Relaxed structures: R-3 ZnSnF6(11-20) on P4mm BaTiO3(100)

2 cells of ZnSnF6(11-20) on 5 of BaTiO3(100), with [1-10-1] along [011]; the film is strained by +4.1% and −4.5% in the plane and −0.6% along its normal. The learned potential PET-MAD placed the film on the substrate, for up to three pairs of terminations. DFT then relaxed up to 6 Å on each side of the interface, with the rest of the substrate held and the rest of the film rigid, and the same atoms of each slab alone.

The interface (25 Ba, 96 F, 75 O, 16 Sn, 25 Ti and 16 Zn atoms), relaxed in r2SCAN+rVV10:
253
Lattice="3.9762 4.0379 0 -11.9285 8.0758 0 0 0 56" pbc="T T F"
O 0.096 1.929 7.582
O -1.941 3.887 7.604
O 2.035 3.887 7.604
O -7.856 5.967 7.582
O -3.88 5.967 7.582
O 0.096 5.967 7.582
O -9.893 7.925 7.604
O -5.917 7.925 7.604
O -1.941 7.925 7.604
O -7.856 10.005 7.582
Ti -2.064 2.096 7.714
Ti 1.912 2.096 7.714
Ti -6.04 6.134 7.714
Ti -2.064 6.134 7.714
Ti -6.04 10.172 7.714
Ba -3.995 4.047 9.514
Ba -0.019 4.047 9.514
Ba 3.957 4.047 9.514
Ba -7.971 8.085 9.514
Ba -3.995 8.085 9.514
O -1.965 1.966 9.594
O -5.942 6.004 9.594
O -1.965 6.004 9.594
O -9.918 10.042 9.594
O -5.942 10.042 9.594
O 0.048 1.962 11.581
Ti -2.057 2.101 11.599
Ti 1.919 2.101 11.599
O -1.969 3.935 11.584
O 2.007 3.935 11.584
O -7.904 6 11.581
O -3.928 6 11.581
O 0.048 6 11.581
Ti -6.033 6.139 11.599
Ti -2.057 6.139 11.599
O -9.921 7.973 11.584
O -5.945 7.973 11.584
O -1.969 7.973 11.584
O -7.904 10.038 11.581
Ti -6.033 10.177 11.599
Ba 0 0.013 13.567
O -1.988 1.974 13.567
Ba -3.976 4.051 13.567
Ba 0 4.051 13.567
O -5.964 6.012 13.567
O -1.988 6.012 13.567
Ba -7.952 8.088 13.567
Ba -3.976 8.088 13.567
O -9.94 10.05 13.567
O -5.964 10.05 13.567
O 0 1.974 15.555
Ti -1.988 2.087 15.555
Ti 1.988 2.087 15.555
O -1.988 3.953 15.555
O 1.988 3.953 15.555
O -7.952 6.012 15.555
O -3.976 6.012 15.555
O 0 6.012 15.555
Ti -5.964 6.125 15.555
Ti -1.988 6.125 15.555
O -9.94 7.991 15.555
O -5.964 7.991 15.555
O -1.988 7.991 15.555
O -7.952 10.05 15.555
Ti -5.964 10.163 15.555
Ba 0 0.013 17.543
O -1.988 1.974 17.543
Ba -3.976 4.051 17.543
Ba 0 4.051 17.543
O -5.964 6.012 17.543
O -1.988 6.012 17.543
Ba -7.952 8.088 17.543
Ba -3.976 8.088 17.543
O -9.94 10.05 17.543
O -5.964 10.05 17.543
O 0 1.974 19.532
Ti -1.988 2.087 19.532
Ti 1.988 2.087 19.532
O -1.988 3.953 19.532
O 1.988 3.953 19.532
O -7.952 6.012 19.532
O -3.976 6.012 19.532
O 0 6.012 19.532
Ti -5.964 6.125 19.532
Ti -1.988 6.125 19.532
O -9.94 7.991 19.532
O -5.964 7.991 19.532
O -1.988 7.991 19.532
O -7.952 10.05 19.532
Ti -5.964 10.163 19.532
Ba 0.005 0.009 21.519
O -1.989 1.968 21.47
Ba -3.987 4.045 21.523
Ba -0.003 4.046 21.508
O -5.964 6.01 21.475
O -1.994 6.011 21.474
Ba -7.949 8.085 21.521
Ba -3.975 8.084 21.521
O -9.933 10.048 21.477
O -5.964 10.052 21.476
O 0.002 1.995 23.505
O -1.995 3.958 23.506
O 1.993 3.979 23.524
O -7.947 6.016 23.515
O -3.986 6.014 23.535
O 0.005 6.004 23.513
O -5.969 8.015 23.529
O -7.947 10.06 23.543
Ti -2 2.079 23.573
Ti 1.988 2.087 23.57
Ti -5.975 6.129 23.6
Ti -2.004 6.095 23.579
O -9.928 8.01 23.552
O -1.997 7.998 23.568
Ti -5.952 10.146 23.591
O -1.983 1.982 25.443
O 1.958 2.003 25.422
Ba 0.009 4.045 25.424
O -1.971 5.92 25.405
O -5.922 10.025 25.437
Ba 0.021 0.039 25.463
Ba -4.018 4.041 25.504
O -5.985 6.055 25.451
Ba -7.988 8.149 25.497
Ba -3.96 8.091 25.483
F -2.222 7.434 27.738
F -7.94 10.694 27.744
F -3.639 4.906 28.123
F -9.711 8.64 28.268
F 1.262 3.359 28.547
F -4.732 7.526 28.609
Sn -3.052 6.422 29.152
Sn -9.117 10.222 29.191
F -1.371 5.345 29.576
Zn -0.068 3.964 29.815
Zn -6.073 8.022 29.863
F -7.574 9.172 29.998
F -1.176 2.464 30.214
F 3.542 3.681 30.235
F -7.088 6.444 30.263
F -2.355 7.829 30.359
F 1.571 1.772 30.719
F -4.2 5.831 30.687
F -3.609 3.192 31.042
F -9.58 7.192 31.04
F 1.106 4.596 31.167
F -4.854 8.618 31.207
Zn -5.081 4.277 31.823
Zn -11.105 8.236 31.772
Sn -2.151 2.237 31.977
Sn -8.109 6.266 31.993
F -1.24 3.887 32.604
F -7.222 7.919 32.633
F -0.589 1.243 32.654
F -6.537 5.306 32.706
F -7.928 10.683 32.739
F -1.951 6.665 32.758
F -9.832 8.734 33.332
F -3.839 4.671 33.359
F 1.391 3.277 33.515
F 0.686 5.941 33.536
F -4.582 7.297 33.513
F -5.282 9.98 33.546
Zn -0.127 4.234 34.317
Sn -3.109 6.253 34.318
Zn -6.091 8.271 34.317
Sn -9.073 10.29 34.318
F -1.627 5.229 35.12
F -7.591 9.267 35.12
F -0.977 2.608 35.227
F 3.654 3.798 35.204
F -6.941 6.646 35.227
F -2.31 7.836 35.204
F 1.717 1.822 35.892
F 1.058 4.669 35.919
F -4.247 5.86 35.892
F -4.906 8.707 35.919
F -3.592 3.246 36.003
F -9.556 7.284 36.003
Sn -2.115 2.215 36.804
Zn -5.097 4.234 36.803
Sn -8.079 6.253 36.804
Zn -11.061 8.271 36.803
F -0.633 1.192 37.605
F -6.597 5.229 37.605
F -1.316 3.799 37.689
F -1.971 6.645 37.713
F -7.28 7.836 37.689
F -7.935 10.683 37.713
F -3.912 4.67 38.404
F 0.723 5.86 38.377
F -9.876 8.707 38.404
F -5.241 9.898 38.377
F 1.378 3.246 38.489
F -4.586 7.284 38.489
Zn -0.127 4.234 39.288
Sn -3.109 6.253 39.289
Zn -6.091 8.271 39.288
Sn -9.073 10.29 39.289
F -1.627 5.229 40.09
F -7.591 9.267 40.09
F -0.977 2.608 40.198
F 3.654 3.798 40.175
F -6.941 6.646 40.198
F -2.31 7.836 40.175
F 1.717 1.822 40.862
F 1.058 4.669 40.89
F -4.247 5.86 40.862
F -4.906 8.707 40.89
F -3.592 3.246 40.974
F -9.556 7.284 40.974
Sn -2.115 2.215 41.774
Zn -5.097 4.234 41.773
Sn -8.079 6.253 41.774
Zn -11.061 8.271 41.773
F -0.633 1.192 42.576
F -6.597 5.229 42.576
F -1.965 6.59 42.557
F -7.929 10.628 42.557
F -1.342 3.779 42.721
F -7.307 7.817 42.721
F 0.689 5.839 43.317
F -5.275 9.877 43.317
F 1.343 3.211 43.405
F -3.946 4.629 43.419
F -4.622 7.249 43.405
F -9.91 8.667 43.419
Sn -3.085 6.261 44.134
Sn -9.049 10.299 44.134
Zn -0.11 4.212 44.347
Zn -6.074 8.25 44.347
F 3.643 3.871 44.919
F -2.322 7.909 44.919
F -1.63 5.287 45.016
F -7.594 9.325 45.016
F -0.957 2.613 45.268
F -6.921 6.651 45.268
F 1.84 2.004 45.822
F 1.143 4.761 45.808
F -4.124 6.042 45.822
F -4.822 8.799 45.808
F -3.733 3.265 46.078
F -9.698 7.303 46.078
Zn -5.139 4.472 46.366
Zn -11.103 8.51 46.366
Sn -2.129 2.254 46.895
Sn -8.094 6.292 46.895
F -0.539 1.066 47.475
F -6.504 5.104 47.475
F -1.472 3.903 47.59
F -7.436 7.941 47.59
F 0.825 5.767 48.406
F -5.139 9.805 48.406

The strained slab of R-3 ZnSnF6(11-20) alone (96 F, 16 Sn and 16 Zn atoms), relaxed in r2SCAN+rVV10:
128
Lattice="3.9762 4.0379 0 -11.9285 8.0758 0 0 0 34.56" pbc="T T F"
F -2.107 6.739 6.939
F -8.071 10.778 6.939
F -3.803 4.573 7.787
F -9.768 8.612 7.786
F 1.262 3.364 7.874
F -4.702 7.401 7.873
Sn -3.119 6.219 8.451
Sn -9.083 10.258 8.45
Zn -0.101 4.008 8.976
Zn -6.066 8.045 8.976
F -1.507 5.221 9.241
F -7.472 9.258 9.24
F -1.111 2.444 9.527
F 3.554 3.719 9.527
F -7.076 6.482 9.526
F -2.41 7.756 9.528
F 1.685 1.836 10.085
F -4.279 5.873 10.085
F -3.593 3.192 10.327
F -9.557 7.23 10.327
F 1.057 4.61 10.418
F -4.907 8.648 10.417
Zn -5.127 4.26 10.976
Zn -11.091 8.298 10.976
Sn -2.149 2.211 11.208
Sn -8.113 6.249 11.209
F -0.614 1.226 11.925
F -1.295 3.842 11.921
F -6.578 5.263 11.926
F -7.261 7.881 11.921
F -1.95 6.669 12.014
F -7.914 10.706 12.014
F -3.894 4.696 12.617
F -9.857 8.734 12.616
F 1.382 3.274 12.769
F 0.705 5.925 12.778
F -4.582 7.312 12.77
F -5.259 9.963 12.779
Zn -0.134 4.233 13.552
Sn -3.116 6.252 13.553
Zn -6.099 8.271 13.552
Sn -9.081 10.29 13.553
F 3.647 3.798 14.439
F -1.634 5.229 14.355
F -2.318 7.836 14.439
F -7.599 9.267 14.355
F -0.984 2.607 14.462
F -6.948 6.645 14.462
F 1.709 1.822 15.126
F -4.255 5.86 15.126
F -3.6 3.246 15.238
F 1.05 4.669 15.154
F -9.564 7.284 15.238
F -4.914 8.707 15.154
Sn -2.122 2.214 16.038
Zn -5.105 4.233 16.037
Sn -8.087 6.252 16.038
Zn -11.069 8.271 16.037
F -0.64 1.191 16.84
F -6.604 5.229 16.84
F -1.324 3.798 16.924
F -1.978 6.645 16.948
F -7.288 7.836 16.924
F -7.943 10.683 16.948
F -3.92 4.669 17.639
F 0.715 5.86 17.612
F -9.884 8.707 17.639
F -5.249 9.898 17.612
F 1.37 3.246 17.724
F -4.594 7.284 17.724
Zn -0.134 4.233 18.523
Sn -3.116 6.252 18.524
Zn -6.099 8.271 18.523
Sn -9.081 10.29 18.524
F -1.634 5.229 19.325
F -7.599 9.267 19.325
F -0.984 2.607 19.433
F 3.647 3.798 19.41
F -6.948 6.645 19.433
F -2.318 7.836 19.41
F 1.709 1.822 20.097
F 1.05 4.669 20.125
F -4.255 5.86 20.097
F -4.914 8.707 20.125
F -3.6 3.246 20.209
F -9.564 7.284 20.209
Sn -2.122 2.214 21.009
Zn -5.105 4.233 21.008
Sn -8.087 6.252 21.009
Zn -11.069 8.271 21.008
F -0.64 1.191 21.811
F -6.604 5.229 21.811
F -1.972 6.59 21.792
F -7.937 10.628 21.792
F -1.35 3.779 21.956
F -7.314 7.817 21.956
F 1.335 3.21 22.64
F 0.681 5.838 22.552
F -4.629 7.248 22.64
F -5.283 9.876 22.552
F -3.953 4.629 22.653
F -9.918 8.667 22.653
Sn -3.093 6.261 23.368
Sn -9.057 10.299 23.368
Zn -0.118 4.212 23.581
Zn -6.082 8.249 23.581
F 3.635 3.871 24.154
F -2.329 7.909 24.154
F -1.638 5.287 24.251
F -7.602 9.325 24.251
F -0.965 2.612 24.503
F -6.929 6.65 24.503
F 1.135 4.761 25.043
F -4.829 8.798 25.043
F 1.833 2.004 25.057
F -4.132 6.042 25.057
F -3.741 3.265 25.312
F -9.706 7.303 25.312
Zn -5.147 4.472 25.601
Zn -11.111 8.51 25.601
Sn -2.137 2.254 26.13
Sn -8.101 6.292 26.13
F -0.547 1.065 26.71
F -6.511 5.103 26.71
F -1.48 3.902 26.825
F -7.444 7.94 26.825
F 0.817 5.767 27.641
F -5.147 9.805 27.641

The interface (25 Ba, 96 F, 75 O, 16 Sn, 25 Ti and 16 Zn atoms), relaxed in r2SCAN+rVV10:
253
Lattice="3.9762 4.0379 0 -11.9285 8.0758 0 0 0 53.76" pbc="T T F"
Ba 0.01 0.02 6.831
O -1.995 1.968 6.786
Ba -3.966 4.058 6.831
Ba 0.01 4.058 6.831
O -5.971 6.006 6.786
O -1.995 6.006 6.786
Ba -7.943 8.096 6.831
Ba -3.966 8.096 6.831
O -9.947 10.044 6.786
O -5.971 10.044 6.786
O -0.008 1.98 8.697
Ti -1.972 2.074 8.679
Ti 2.004 2.074 8.679
O -1.99 3.969 8.689
O 1.986 3.969 8.689
O -7.961 6.018 8.697
O -3.985 6.017 8.697
O -0.009 6.017 8.697
Ti -5.949 6.112 8.679
Ti -1.972 6.112 8.679
O -9.942 8.007 8.689
O -5.966 8.007 8.689
O -1.99 8.007 8.689
O -7.961 10.056 8.697
Ti -5.949 10.15 8.679
Ba 0.004 0.014 10.737
O -1.99 1.972 10.726
Ba -3.973 4.052 10.737
Ba 0.004 4.052 10.737
O -5.966 6.01 10.726
O -1.99 6.01 10.726
Ba -7.949 8.089 10.737
Ba -3.973 8.089 10.737
O -9.943 10.048 10.726
O -5.966 10.048 10.726
O 0 1.974 12.697
Ti -1.988 2.087 12.697
Ti 1.988 2.087 12.697
O -1.988 3.953 12.697
O 1.988 3.953 12.697
O -7.952 6.012 12.697
O -3.976 6.012 12.697
O 0 6.012 12.697
Ti -5.964 6.125 12.697
Ti -1.988 6.125 12.697
O -9.94 7.991 12.697
O -5.964 7.991 12.697
O -1.988 7.991 12.697
O -7.952 10.05 12.697
Ti -5.964 10.163 12.697
Ba 0 0.013 14.685
O -1.988 1.974 14.685
Ba -3.976 4.051 14.685
Ba 0 4.051 14.685
O -5.964 6.012 14.685
O -1.988 6.012 14.685
Ba -7.952 8.088 14.685
Ba -3.976 8.088 14.685
O -9.94 10.05 14.685
O -5.964 10.05 14.685
O 0 1.974 16.673
Ti -1.988 2.087 16.673
Ti 1.988 2.087 16.673
O -1.988 3.953 16.673
O 1.988 3.953 16.673
O -7.952 6.012 16.673
O -3.976 6.012 16.673
O 0 6.012 16.673
Ti -5.964 6.125 16.673
Ti -1.988 6.125 16.673
O -9.94 7.991 16.673
O -5.964 7.991 16.673
O -1.988 7.991 16.673
O -7.952 10.05 16.673
Ti -5.964 10.163 16.673
Ba 0 0.013 18.661
O -1.988 1.974 18.661
Ba -3.976 4.051 18.661
Ba 0 4.051 18.661
O -5.964 6.012 18.661
O -1.988 6.012 18.661
Ba -7.952 8.088 18.661
Ba -3.976 8.088 18.661
O -9.94 10.05 18.661
O -5.964 10.05 18.661
O 0.034 1.967 20.626
Ti -2.072 2.089 20.594
Ti 1.918 2.099 20.635
O -1.995 3.93 20.634
O 1.998 3.944 20.613
O -7.895 6.007 20.635
O 0.022 5.999 20.633
Ti -6.013 6.152 20.634
O -9.907 7.981 20.648
O -3.962 6.009 20.673
Ti -2.057 6.142 20.675
O -5.931 7.981 20.658
O -1.979 7.984 20.674
O -7.878 10.042 20.676
Ti -5.995 10.179 20.65
O -2.001 1.928 22.59
Ba -0.071 4.014 22.648
O -1.999 5.979 22.638
O -9.937 10.07 22.595
Ba 3.958 4.04 22.651
Ba -4.005 4.06 22.708
O -6.031 6.054 22.733
Ba -7.936 8.105 22.709
O -5.816 10.05 22.673
Ba -3.935 8.121 22.759
Ti -2.085 2.005 24.43
O 0.036 1.943 24.544
Ti 1.852 2.122 24.503
O -0.021 5.878 24.52
O -9.892 8.013 24.507
O -7.846 10.088 24.461
O -2.014 3.766 24.594
O 1.988 3.932 24.583
O -3.994 5.978 24.562
Ti -1.937 6.124 24.618
Ti -5.823 6.242 24.61
O -1.966 7.868 24.623
Ti -6.094 10.251 24.566
O -5.885 8.029 24.684
O -7.814 6.018 25.141
F -9.481 9.847 26.414
F -2.4 5.596 26.575
F -4.122 3.193 26.761
F -5.501 5.785 26.851
F -6.422 10.869 26.864
Zn -7.75 6.052 26.977
F 0.095 1.381 27.258
Sn -3.902 4.845 27.666
Sn -10.067 8.558 27.757
F -8.278 7.719 27.989
Zn -1.137 2.427 28.236
F -2.339 3.81 28.554
F -3.972 9.043 28.57
F 1.89 4.834 28.697
F -3.323 6.343 28.799
F -9.357 10.027 28.901
F -5.069 4.207 29.157
F -11.159 8.098 29.337
F -5.781 7.043 29.387
F -0.502 5.596 29.523
F -6.458 9.679 29.463
F 0.151 2.939 29.591
Zn -1.978 6.715 30.22
Sn -5.017 8.573 30.243
Zn -8.005 10.546 30.296
Sn 0.917 4.571 30.407
F -2.171 2.167 31.081
F 2.447 3.578 31.119
F -8.232 6.148 31.121
F -3.447 7.692 31.069
F -2.851 5.02 31.197
F -8.806 8.942 31.197
F -0.766 7.032 31.811
F -6.15 8.234 31.847
F 0.492 1.623 31.934
F -5.493 5.612 31.933
F -6.833 11.09 31.87
F -0.212 4.264 31.968
Zn -1.04 2.569 32.731
Sn -4.022 4.588 32.732
Zn -7.004 6.607 32.731
Sn -9.986 8.626 32.732
F -2.54 3.565 33.534
F -8.504 7.603 33.534
F 2.086 4.981 33.641
F -3.223 6.172 33.618
F -3.878 9.019 33.641
F -9.187 10.21 33.618
F 0.145 3.005 34.333
F -5.16 4.196 34.305
F -5.819 7.043 34.333
F -11.125 8.234 34.305
F -0.529 5.62 34.417
F -6.493 9.658 34.417
Sn 0.948 4.588 35.218
Zn -2.034 6.607 35.217
Sn -5.016 8.626 35.218
Zn -7.998 10.645 35.217
F 2.43 3.565 36.019
F -3.534 7.603 36.019
F -2.229 2.134 36.103
F -2.884 4.981 36.127
F -8.193 6.172 36.103
F -8.848 9.019 36.127
F -0.19 4.196 36.791
F -0.849 7.043 36.818
F -6.155 8.234 36.791
F -6.813 11.081 36.818
F 0.465 1.582 36.903
F -5.499 5.62 36.903
Zn -1.04 2.569 37.702
Sn -4.022 4.588 37.703
Zn -7.004 6.607 37.702
Sn -9.986 8.626 37.703
F -2.54 3.565 38.504
F -8.504 7.603 38.504
F 2.086 4.981 38.612
F -3.223 6.172 38.589
F -3.878 9.019 38.612
F -9.187 10.21 38.589
F 0.145 3.005 39.304
F -5.16 4.196 39.276
F -5.819 7.043 39.304
F -11.125 8.234 39.276
F -0.529 5.62 39.388
F -6.493 9.658 39.388
Sn 0.948 4.588 40.188
Zn -2.034 6.607 40.187
Sn -5.016 8.626 40.188
Zn -7.998 10.645 40.187
F 2.43 3.565 40.99
F -2.878 4.926 40.971
F -3.534 7.603 40.99
F -8.842 8.963 40.971
F -2.256 2.115 41.135
F -8.22 6.153 41.135
F -0.224 4.174 41.731
F -6.188 8.212 41.731
F 0.429 1.546 41.819
F -5.535 5.584 41.819
F -0.883 7.003 41.832
F -6.847 11.041 41.832
Sn -3.998 4.597 42.547
Sn -9.963 8.635 42.547
Zn -1.023 2.547 42.761
Zn -6.987 6.585 42.761
F -3.235 6.245 43.333
F -9.199 10.283 43.333
F -2.543 3.623 43.43
F -8.508 7.661 43.43
F 2.106 4.986 43.682
F -3.858 9.024 43.682
F 0.229 3.096 44.222
F -5.037 4.378 44.236
F -5.735 7.134 44.222
F -11.001 8.415 44.236
F -0.671 5.638 44.492
F -6.635 9.676 44.492
Zn -2.076 6.846 44.78
Zn -8.04 10.884 44.78
Sn 0.933 4.628 45.309
Sn -5.031 8.666 45.309
F 2.523 3.439 45.889
F -3.441 7.477 45.889
F -2.385 2.238 46.004
F -8.349 6.276 46.004
F -0.088 4.103 46.82
F -6.052 8.141 46.82
